Relaxed structures: Fd-3m MgCu2(100) on F-43m ZnS(110)

5 cells of MgCu2(100) on 6 of ZnS(110), with [031] along [001]; the film is strained by +3.8% and −2.1% in the plane and −0.6% along its normal. The learned potential PET-MAD placed the film on the substrate, for up to three pairs of terminations. DFT then relaxed up to 6 Å on each side of the interface, with the rest of the substrate held and the rest of the film rigid, and the same atoms of each slab alone.

The interface (70 Cu, 35 Mg, 60 S and 60 Zn atoms), relaxed in r2SCAN+rVV10:
225
Lattice="0 10.7409 0 -11.3925 0 0 0 0 43.2" pbc="T T F"
S -7.597 4.121 6.891
S -3.799 4.121 6.891
S -0.002 4.121 6.891
S -7.597 9.491 6.891
S -3.799 9.491 6.891
S -0.002 9.491 6.891
Zn -9.497 3.067 7.456
Zn -5.699 3.067 7.456
Zn -1.902 3.067 7.456
Zn -9.497 8.438 7.456
Zn -5.699 8.438 7.456
Zn -1.902 8.438 7.456
Zn -11.391 5.366 8.831
Zn -7.593 5.366 8.831
Zn -3.796 5.366 8.831
Zn -11.391 10.737 8.831
Zn -7.593 10.737 8.831
Zn -3.796 10.737 8.831
S -9.493 1.343 8.932
S -5.695 1.343 8.932
S -1.898 1.343 8.932
S -9.493 6.714 8.932
S -5.695 6.714 8.932
S -1.898 6.714 8.932
Zn -9.493 2.696 10.838
Zn -5.695 2.696 10.838
Zn -1.898 2.696 10.838
S -11.391 4.047 10.789
S -7.594 4.047 10.789
S -3.796 4.047 10.789
Zn -9.493 8.066 10.838
Zn -5.695 8.066 10.838
Zn -1.898 8.066 10.838
S -11.391 9.418 10.789
S -7.594 9.418 10.789
S -3.796 9.418 10.789
Zn -7.595 0 12.709
Zn -3.797 0 12.709
Zn 0 0 12.709
S -9.494 1.343 12.709
S -5.696 1.343 12.709
S -1.899 1.343 12.709
Zn -7.595 5.37 12.709
Zn -3.797 5.37 12.709
Zn 0 5.37 12.709
S -9.494 6.713 12.709
S -5.696 6.713 12.709
S -1.899 6.713 12.709
Zn -9.494 2.685 14.608
Zn -5.696 2.685 14.608
Zn -1.899 2.685 14.608
S -7.595 4.028 14.608
S -3.797 4.028 14.608
S 0 4.028 14.608
Zn -9.494 8.056 14.608
Zn -5.696 8.056 14.608
Zn -1.899 8.056 14.608
S -7.595 9.398 14.608
S -3.797 9.398 14.608
S 0 9.398 14.608
Zn -7.595 0 16.507
Zn -3.797 0 16.507
Zn 0 0 16.507
S -9.494 1.343 16.507
S -5.696 1.343 16.507
S -1.899 1.343 16.507
Zn -7.595 5.37 16.507
Zn -3.797 5.37 16.507
Zn 0 5.37 16.507
S -9.494 6.713 16.507
S -5.696 6.713 16.507
S -1.899 6.713 16.507
Zn -9.494 2.685 18.405
Zn -5.696 2.685 18.405
Zn -1.899 2.685 18.405
S -7.595 4.028 18.405
S -3.797 4.028 18.405
S 0 4.028 18.405
Zn -9.494 8.056 18.405
Zn -5.696 8.056 18.405
Zn -1.899 8.056 18.405
S -7.595 9.398 18.405
S -3.797 9.398 18.405
S 0 9.398 18.405
S -5.699 1.246 20.145
Zn -3.769 5.449 20.236
Zn -3.738 0.027 20.256
S -9.505 1.286 20.272
Zn -7.611 5.443 20.274
S -5.693 6.733 20.31
S -1.814 6.663 20.256
Zn -7.621 10.678 20.347
S -1.878 1.386 20.379
Zn -11.329 5.288 20.389
S -9.515 6.759 20.363
Zn -0.033 10.695 20.372
Zn -5.638 2.769 21.815
S -3.686 9.28 22.002
S -7.568 4.05 22.142
S -3.777 4.118 22.106
Zn -9.467 2.57 22.162
Zn -1.783 7.917 22.174
Zn -5.696 8.112 22.184
Zn -1.87 2.779 22.256
Zn -9.512 8.076 22.321
S -7.601 9.402 22.268
S -11.293 4 22.351
S -0.052 9.464 22.386
S -5.515 1.261 23.532
Zn -3.811 10.489 23.948
S -9.057 1.47 24.134
S -1.791 6.529 24.104
Zn -6.393 4.185 24.233
Zn -3.929 5.24 24.174
S -9.538 6.786 24.252
S -5.311 7.277 24.332
Zn -7.175 10.585 24.338
Zn -0.975 10.179 24.509
S -2.056 2.222 24.634
Zn -9.038 4.473 24.572
Mg -0.521 4.3 24.951
Mg -3.025 8.288 25.416
Mg -4.74 2.211 25.537
Mg -7.385 6.597 25.482
Mg -9.755 10.436 25.547
Cu -2.76 0.194 26.078
Cu -9.677 2.648 26.083
Cu -0.522 1.35 26.194
Cu -5.072 4.674 26.249
Cu -0.585 6.904 26.16
Cu -5.188 10.127 26.208
Cu -7.453 3.816 26.346
Cu -9.692 7.886 26.257
Cu -2.867 5.657 26.384
Cu -7.418 9.234 26.364
Mg -7.351 1.046 27.116
Mg -2.611 3.143 27.158
Mg -9.726 5.199 27.174
Mg -5.149 7.406 27.233
Mg -0.579 9.485 27.173
Cu -10.196 0.988 27.92
Cu -4.427 0.995 27.9
Cu -11.336 3.085 27.883
Cu -1.016 5.253 27.912
Cu -3.425 9.53 27.936
Cu -5.692 3.077 27.971
Cu -6.736 5.305 28.032
Cu -7.904 7.432 27.968
Cu -2.273 7.387 27.952
Cu -9.176 9.508 27.992
Mg -1.66 0.921 28.797
Mg -8.505 3.107 28.823
Mg -3.96 5.224 28.814
Mg -10.796 7.384 28.804
Mg -6.234 9.588 28.836
Cu -8.503 0.407 29.657
Cu -6.195 1.48 29.701
Cu -3.927 2.571 29.674
Cu -1.64 3.634 29.663
Cu -10.774 4.695 29.69
Cu -8.519 5.802 29.671
Cu -3.944 7.944 29.706
Cu -1.675 8.996 29.688
Cu -10.815 10.113 29.693
Cu -6.234 6.884 29.751
Mg -10.774 2.031 30.507
Mg -6.232 4.17 30.523
Mg -1.664 6.312 30.511
Mg -8.52 8.472 30.519
Mg -3.938 10.627 30.51
Cu -7.931 2.028 31.406
Cu -2.235 2.028 31.405
Cu -9.07 4.176 31.405
Cu -3.374 4.176 31.406
Cu -10.21 6.324 31.406
Cu -4.513 6.324 31.405
Cu -11.349 8.472 31.405
Cu -5.652 8.473 31.406
Cu -6.792 10.62 31.405
Cu -1.095 10.621 31.406
Mg -5.084 2.028 32.249
Mg -0.527 4.176 32.249
Mg -7.362 6.324 32.249
Mg -2.805 8.472 32.249
Mg -9.641 10.62 32.249
Cu -2.803 0.421 33.11
Cu -0.526 1.49 33.111
Cu -9.639 2.569 33.11
Cu -7.361 3.638 33.111
Cu -5.082 4.717 33.11
Cu -2.804 5.786 33.111
Cu -0.525 6.865 33.11
Cu -9.64 7.935 33.111
Cu -7.36 9.014 33.11
Cu -5.083 10.083 33.111
Mg -7.362 0.954 33.93
Mg -2.804 3.102 33.93
Mg -9.64 5.25 33.93
Mg -5.083 7.398 33.93
Mg -0.526 9.546 33.93
Cu -10.21 0.962 34.806
Cu -4.517 0.951 34.806
Cu -11.352 3.099 34.806
Cu -5.653 3.11 34.806
Cu -6.795 5.247 34.806
Cu -1.096 5.258 34.806
Cu -7.931 7.406 34.806
Cu -2.238 7.395 34.806
Cu -9.074 9.543 34.806
Cu -3.374 9.555 34.806
Mg -1.665 0.958 35.732
Mg -8.5 3.106 35.732
Mg -3.943 5.255 35.732
Mg -10.779 7.403 35.732
Mg -6.222 9.551 35.732
Cu -8.446 0.454 36.384
Cu -6.277 1.46 36.385
Cu -3.889 2.603 36.384
Cu -1.72 3.608 36.385
Cu -10.725 4.751 36.384
Cu -8.556 5.756 36.385
Cu -6.168 6.899 36.384
Cu -3.999 7.905 36.385
Cu -1.611 9.047 36.384
Cu -10.834 10.053 36.385

The strained slab of Fd-3m MgCu2(100) alone (70 Cu and 35 Mg atoms), relaxed in r2SCAN+rVV10:
105
Lattice="0 10.7409 0 -11.3925 0 0 0 0 24" pbc="T T F"
Mg -5.067 2.044 6.537
Mg -0.512 4.192 6.537
Mg -7.347 6.341 6.538
Mg -2.79 8.489 6.537
Mg -9.627 10.636 6.538
Cu -2.773 0.469 7.313
Cu -0.53 1.47 7.313
Cu -9.608 2.617 7.313
Cu -7.366 3.618 7.313
Cu -5.052 4.766 7.313
Cu -2.809 5.767 7.313
Cu -0.495 6.913 7.313
Cu -9.645 7.915 7.313
Cu -7.33 9.06 7.313
Cu -5.088 10.063 7.313
Mg -7.347 0.969 8.14
Mg -2.79 3.118 8.142
Mg -9.626 5.265 8.141
Mg -5.068 7.414 8.142
Mg -0.512 9.561 8.142
Cu -10.188 0.974 9.005
Cu -4.507 0.964 9.005
Cu -11.343 3.112 9.004
Cu -5.631 3.123 9.004
Cu -6.787 5.26 9.005
Cu -1.074 5.271 9.004
Cu -7.91 7.419 9.005
Cu -2.229 7.408 9.005
Cu -9.064 9.557 9.005
Cu -3.352 9.567 9.004
Mg -1.651 0.968 9.877
Mg -8.487 3.116 9.877
Mg -3.93 5.265 9.878
Mg -10.765 7.413 9.877
Mg -6.208 9.561 9.877
Cu -8.486 0.43 10.722
Cu -6.208 1.508 10.722
Cu -3.929 2.578 10.722
Cu -1.651 3.656 10.722
Cu -10.765 4.726 10.722
Cu -8.487 5.804 10.722
Cu -6.208 6.875 10.722
Cu -3.93 7.953 10.722
Cu -1.651 9.023 10.722
Cu -10.765 10.1 10.722
Mg -10.765 2.043 11.566
Mg -6.208 4.191 11.566
Mg -1.651 6.339 11.566
Mg -8.486 8.487 11.566
Mg -3.93 10.636 11.566
Cu -7.916 2.043 12.445
Cu -2.22 2.042 12.444
Cu -9.056 4.191 12.444
Cu -3.36 4.191 12.445
Cu -10.195 6.339 12.445
Cu -4.499 6.339 12.444
Cu -11.334 8.487 12.444
Cu -5.638 8.487 12.445
Cu -6.777 10.635 12.444
Cu -1.081 10.635 12.445
Mg -5.069 2.042 13.289
Mg -0.512 4.191 13.289
Mg -7.348 6.339 13.289
Mg -2.791 8.487 13.289
Mg -9.626 10.635 13.289
Cu -2.789 0.435 14.15
Cu -0.511 1.505 14.15
Cu -9.624 2.584 14.15
Cu -7.347 3.653 14.15
Cu -5.067 4.732 14.15
Cu -2.79 5.801 14.15
Cu -0.51 6.88 14.15
Cu -9.625 7.949 14.15
Cu -7.346 9.028 14.15
Cu -5.068 10.098 14.15
Mg -7.347 0.969 14.969
Mg -2.79 3.117 14.969
Mg -9.625 5.265 14.969
Mg -5.069 7.413 14.969
Mg -0.511 9.561 14.969
Cu -10.195 0.977 15.845
Cu -4.502 0.965 15.845
Cu -11.338 3.114 15.845
Cu -5.638 3.125 15.845
Cu -6.781 5.262 15.845
Cu -1.081 5.273 15.845
Cu -7.917 7.421 15.845
Cu -2.224 7.41 15.845
Cu -9.059 9.558 15.845
Cu -3.36 9.569 15.845
Mg -1.65 0.973 16.771
Mg -8.486 3.121 16.771
Mg -3.929 5.269 16.771
Mg -10.764 7.417 16.771
Mg -6.207 9.566 16.771
Cu -8.431 0.469 17.424
Cu -6.263 1.475 17.424
Cu -3.874 2.617 17.424
Cu -1.706 3.623 17.424
Cu -10.71 4.765 17.424
Cu -8.541 5.771 17.424
Cu -6.153 6.914 17.424
Cu -3.984 7.919 17.424
Cu -1.596 9.062 17.424
Cu -10.82 10.068 17.424

The interface (70 Cu, 35 Mg, 60 S and 60 Zn atoms), relaxed in r2SCAN+rVV10:
225
Lattice="0 10.7409 0 -11.3925 0 0 0 0 43.2" pbc="T T F"
S -7.597 4.121 6.753
S -3.799 4.121 6.753
S -0.002 4.121 6.753
S -7.597 9.491 6.753
S -3.799 9.491 6.753
S -0.002 9.491 6.753
Zn -9.497 3.067 7.318
Zn -5.699 3.067 7.318
Zn -1.902 3.067 7.318
Zn -9.497 8.438 7.318
Zn -5.699 8.438 7.318
Zn -1.902 8.438 7.318
Zn -11.391 5.366 8.693
Zn -7.593 5.366 8.693
Zn -3.796 5.366 8.693
Zn -11.391 10.737 8.693
Zn -7.593 10.737 8.693
Zn -3.796 10.737 8.693
S -9.493 1.343 8.794
S -5.695 1.343 8.794
S -1.898 1.343 8.794
S -9.493 6.714 8.794
S -5.695 6.714 8.794
S -1.898 6.714 8.794
Zn -9.493 2.696 10.7
Zn -5.695 2.696 10.7
Zn -1.898 2.696 10.7
S -11.391 4.047 10.651
S -7.594 4.047 10.651
S -3.796 4.047 10.651
Zn -9.493 8.066 10.7
Zn -5.695 8.066 10.7
Zn -1.898 8.066 10.7
S -11.391 9.418 10.651
S -7.594 9.418 10.651
S -3.796 9.418 10.651
Zn -7.595 0 12.571
Zn -3.797 0 12.571
Zn 0 0 12.571
S -9.494 1.343 12.571
S -5.696 1.343 12.571
S -1.899 1.343 12.571
Zn -7.595 5.37 12.571
Zn -3.797 5.37 12.571
Zn 0 5.37 12.571
S -9.494 6.713 12.571
S -5.696 6.713 12.571
S -1.899 6.713 12.571
Zn -9.494 2.685 14.47
Zn -5.696 2.685 14.47
Zn -1.899 2.685 14.47
S -7.595 4.028 14.47
S -3.797 4.028 14.47
S 0 4.028 14.47
Zn -9.494 8.056 14.47
Zn -5.696 8.056 14.47
Zn -1.899 8.056 14.47
S -7.595 9.398 14.47
S -3.797 9.398 14.47
S 0 9.398 14.47
Zn -7.595 0 16.369
Zn -3.797 0 16.369
Zn 0 0 16.369
S -9.494 1.343 16.369
S -5.696 1.343 16.369
S -1.899 1.343 16.369
Zn -7.595 5.37 16.369
Zn -3.797 5.37 16.369
Zn 0 5.37 16.369
S -9.494 6.713 16.369
S -5.696 6.713 16.369
S -1.899 6.713 16.369
Zn -9.494 2.685 18.267
Zn -5.696 2.685 18.267
Zn -1.899 2.685 18.267
S -7.595 4.028 18.267
S -3.797 4.028 18.267
S 0 4.028 18.267
Zn -9.494 8.056 18.267
Zn -5.696 8.056 18.267
Zn -1.899 8.056 18.267
S -7.595 9.398 18.267
S -3.797 9.398 18.267
S 0 9.398 18.267
Zn -7.588 0.005 20.142
S -9.492 1.334 20.147
S -5.696 1.323 20.129
Zn -3.785 5.404 20.13
Zn -0.025 5.417 20.107
S -5.715 6.673 20.119
Zn -0.015 0.004 20.158
S -1.911 1.331 20.162
S -9.501 6.71 20.201
S -1.903 6.758 20.179
Zn -3.811 10.709 20.212
Zn -7.599 5.324 20.255
Zn -9.44 2.807 21.914
S -7.605 9.271 21.944
Zn -5.697 2.672 22.004
Zn -1.93 2.711 22.02
S -3.804 4.027 21.969
S -0.005 4.069 21.989
Zn -5.666 7.924 22.053
Zn -9.595 8.073 22.089
Zn -1.917 8.114 22.085
S -3.853 9.361 22.114
S -0.053 9.51 22.116
S -7.553 4.038 22.246
Zn -11.241 5.543 23.729
S -5.717 1.123 23.773
Zn -7.776 10.527 23.777
Zn -0.175 0.324 23.905
S -9.58 1.555 23.885
S -5.671 6.429 23.854
S -2.137 1.54 24.018
S -1.908 6.794 24.006
Zn -3.612 5.052 24.051
S -9.594 7.239 24.273
Zn -4.312 10.021 24.392
Zn -7.306 4.058 24.814
Cu -7.395 6.608 25.341
Cu -5.075 2.565 25.414
Cu -2.69 3.263 25.523
Cu -9.565 5.299 25.542
Cu -5.031 7.728 25.511
Cu -2.55 8.561 25.491
Cu -7.239 1.165 25.618
Cu -9.457 10.732 25.587
Cu -0.388 4.298 25.729
Cu -0.367 9.584 25.788
Mg -9.572 2.737 26.21
Mg -0.355 6.987 26.206
Mg -2.526 0.56 26.31
Mg -7.23 9.261 26.332
Mg -4.966 4.977 26.413
Cu -4.332 9.339 27.028
Cu -5.44 0.746 27.23
Cu -6.668 2.829 27.217
Cu -7.784 4.932 27.153
Cu -2.196 4.882 27.232
Cu -11.155 0.609 27.266
Cu -1.037 2.728 27.334
Cu -8.882 7.05 27.259
Cu -3.33 7.092 27.298
Cu -9.991 9.226 27.334
Mg -6.114 7.122 28.046
Mg -8.337 0.675 28.089
Mg -3.82 2.756 28.052
Mg -10.617 4.895 28.094
Mg -1.541 9.136 28.116
Cu -3.772 0.062 28.9
Cu -10.621 2.243 28.918
Cu -8.359 3.337 28.942
Cu -6.097 4.414 28.935
Cu -1.518 6.493 28.901
Cu -10.644 7.569 28.902
Cu -6.046 9.778 28.886
Cu -1.505 1.093 28.954
Cu -3.834 5.458 28.955
Cu -8.309 8.668 28.951
Mg -6.066 1.708 29.776
Mg -1.536 3.831 29.79
Mg -8.346 5.988 29.767
Mg -3.827 8.154 29.773
Mg -10.633 10.28 29.796
Cu -8.926 1.689 30.658
Cu -3.229 1.689 30.659
Cu -10.065 3.837 30.659
Cu -4.369 3.837 30.658
Cu -11.204 5.985 30.658
Cu -5.508 5.985 30.659
Cu -6.647 8.133 30.658
Cu -0.951 8.133 30.659
Cu -7.786 10.281 30.659
Cu -2.09 10.281 30.658
Mg -0.383 1.688 31.506
Mg -7.218 3.836 31.506
Mg -2.661 5.985 31.506
Mg -9.497 8.133 31.506
Mg -4.94 10.281 31.506
Cu -9.496 0.074 32.355
Cu -7.215 1.157 32.355
Cu -4.939 2.222 32.355
Cu -2.658 3.305 32.355
Cu -0.382 4.37 32.355
Cu -9.493 5.453 32.355
Cu -7.218 6.518 32.355
Cu -4.936 7.601 32.355
Cu -2.661 8.666 32.355
Cu -0.379 9.75 32.355
Mg -2.66 0.615 33.189
Mg -9.496 2.763 33.189
Mg -4.939 4.911 33.189
Mg -0.382 7.06 33.189
Mg -7.217 9.208 33.189
Cu -11.201 0.621 34.067
Cu -5.52 0.612 34.069
Cu -6.644 2.769 34.067
Cu -0.963 2.76 34.069
Cu -7.798 4.908 34.069
Cu -2.087 4.918 34.067
Cu -8.923 7.066 34.067
Cu -3.241 7.056 34.069
Cu -10.077 9.204 34.069
Cu -4.366 9.214 34.067
Mg -8.361 0.615 34.919
Mg -3.804 2.764 34.919
Mg -10.639 4.912 34.919
Mg -6.082 7.06 34.919
Mg -1.525 9.208 34.919
Cu -3.79 0.112 35.753
Cu -1.535 1.122 35.756
Cu -10.625 2.26 35.753
Cu -8.371 3.27 35.756
Cu -6.068 4.409 35.753
Cu -3.814 5.419 35.756
Cu -1.511 6.557 35.753
Cu -10.649 7.567 35.756
Cu -8.347 8.705 35.753
Cu -6.092 9.715 35.756
Mg -6.085 1.689 36.516
Mg -1.528 3.837 36.516
Mg -8.363 5.986 36.516
Mg -3.806 8.134 36.516
Mg -10.642 10.282 36.516

The strained slab of Fd-3m MgCu2(100) alone (70 Cu and 35 Mg atoms), relaxed in r2SCAN+rVV10:
105
Lattice="0 10.7409 0 -11.3925 0 0 0 0 24" pbc="T T F"
Cu -9.465 0.114 6.549
Cu -7.292 1.13 6.549
Cu -4.908 2.262 6.549
Cu -2.735 3.278 6.549
Cu -0.351 4.41 6.549
Cu -9.571 5.426 6.549
Cu -7.187 6.558 6.549
Cu -5.014 7.575 6.549
Cu -2.63 8.707 6.549
Cu -0.457 9.723 6.549
Mg -2.683 0.622 7.153
Mg -9.518 2.77 7.153
Mg -4.961 4.918 7.153
Mg -0.404 7.066 7.153
Mg -7.24 9.214 7.153
Cu -11.222 0.632 8.13
Cu -5.535 0.611 8.131
Cu -6.665 2.781 8.13
Cu -0.978 2.759 8.131
Cu -7.814 4.907 8.131
Cu -2.108 4.929 8.13
Cu -8.944 7.077 8.13
Cu -3.257 7.056 8.131
Cu -10.092 9.204 8.131
Cu -4.387 9.225 8.13
Mg -8.379 0.621 9
Mg -3.822 2.769 9
Mg -10.657 4.918 9
Mg -6.1 7.066 9
Mg -1.543 9.214 9
Cu -3.814 0.085 9.83
Cu -1.551 1.157 9.829
Cu -10.649 2.233 9.83
Cu -8.387 3.305 9.829
Cu -6.092 4.381 9.83
Cu -3.83 5.454 9.829
Cu -1.535 6.53 9.83
Cu -10.665 7.602 9.829
Cu -8.371 8.678 9.83
Cu -6.108 9.75 9.829
Mg -6.1 1.695 10.684
Mg -1.543 3.843 10.684
Mg -8.379 5.991 10.684
Mg -3.822 8.139 10.684
Mg -10.657 10.288 10.684
Cu -8.948 1.694 11.564
Cu -3.251 1.695 11.565
Cu -10.087 3.843 11.565
Cu -4.391 3.843 11.564
Cu -11.226 5.991 11.564
Cu -5.53 5.991 11.565
Cu -6.669 8.139 11.564
Cu -0.973 8.139 11.565
Cu -7.808 10.287 11.565
Cu -2.112 10.287 11.564
Mg -0.405 1.694 12.412
Mg -7.24 3.842 12.412
Mg -2.683 5.99 12.412
Mg -9.519 8.139 12.412
Mg -4.962 10.287 12.412
Cu -9.518 0.08 13.262
Cu -7.237 1.163 13.261
Cu -4.961 2.228 13.262
Cu -2.68 3.311 13.261
Cu -0.404 4.376 13.262
Cu -9.515 5.459 13.261
Cu -7.24 6.524 13.262
Cu -4.958 7.607 13.261
Cu -2.683 8.672 13.262
Cu -0.401 9.755 13.261
Mg -2.682 0.621 14.095
Mg -9.518 2.769 14.095
Mg -4.96 4.917 14.095
Mg -0.403 7.066 14.095
Mg -7.239 9.214 14.095
Cu -11.223 0.627 14.973
Cu -5.542 0.617 14.975
Cu -6.666 2.775 14.973
Cu -0.985 2.766 14.975
Cu -7.82 4.914 14.975
Cu -2.109 4.923 14.973
Cu -8.945 7.072 14.973
Cu -3.263 7.062 14.975
Cu -10.098 9.21 14.975
Cu -4.388 9.22 14.973
Mg -8.383 0.621 15.825
Mg -3.826 2.769 15.825
Mg -10.661 4.918 15.825
Mg -6.104 7.066 15.825
Mg -1.547 9.214 15.825
Cu -3.812 0.118 16.659
Cu -1.557 1.128 16.662
Cu -10.647 2.266 16.659
Cu -8.393 3.276 16.662
Cu -6.09 4.415 16.659
Cu -3.836 5.424 16.662
Cu -1.533 6.563 16.659
Cu -10.671 7.573 16.662
Cu -8.369 8.711 16.659
Cu -6.114 9.721 16.662
Mg -6.106 1.695 17.422
Mg -1.55 3.843 17.422
Mg -8.385 5.991 17.422
Mg -3.828 8.14 17.422
Mg -10.664 10.288 17.422
